Relaxed crystal structures

Zr5Ga3B (P63/mcm), relaxed in r2SCAN:
{"group": "P6_3/mcm", "cell": {"a": 8.262, "c": 5.609}, "sites": [["Zr", "4d", "1/3", "2/3", 0], ["Zr", "6g", 0.2379, 0, 0.25], ["B", "2b", 0, 0, 0], ["Ga", "6g", 0.6086, 0, 0.25]]}

Zr5CuP3 (P63/mcm), relaxed in r2SCAN:
{"group": "P6_3/mcm", "cell": {"a": 8.028, "c": 5.534}, "sites": [["Zr", "4d", "1/3", "2/3", 0], ["Zr", "6g", 0.2758, 0, 0.25], ["Cu", "2b", 0, 0, 0], ["P", "6g", 0.6194, 0, 0.25]]}

Zr5Pb3P (P63/mcm), relaxed in r2SCAN:
{"group": "P6_3/mcm", "cell": {"a": 8.689, "c": 6.043}, "sites": [["Zr", "4d", "1/3", "2/3", 0], ["Zr", "6g", 0.2459, 0, 0.25], ["P", "2b", 0, 0, 0], ["Pb", "6g", 0.6005, 0, 0.25]]}

Zr5In3B (P63/mcm), relaxed in PBEsol:
{"group": "P6_3/mcm", "cell": {"a": 8.597, "c": 5.619}, "sites": [["Zr", "4d", "1/3", "2/3", 0], ["Zr", "6g", 0.2279, 0, 0.25], ["B", "2b", 0, 0, 0], ["In", "6g", 0.6055, 0, 0.25]]}

Zr5Ga3Ge (P63/mcm), relaxed in PBEsol:
{"group": "P6_3/mcm", "cell": {"a": 8.33, "c": 5.664}, "sites": [["Zr", "4d", "1/3", "2/3", 0], ["Zr", "6g", 0.2707, 0, 0.25], ["Ge", "2b", 0, 0, 0], ["Ga", "6g", 0.6156, 0, 0.25]]}
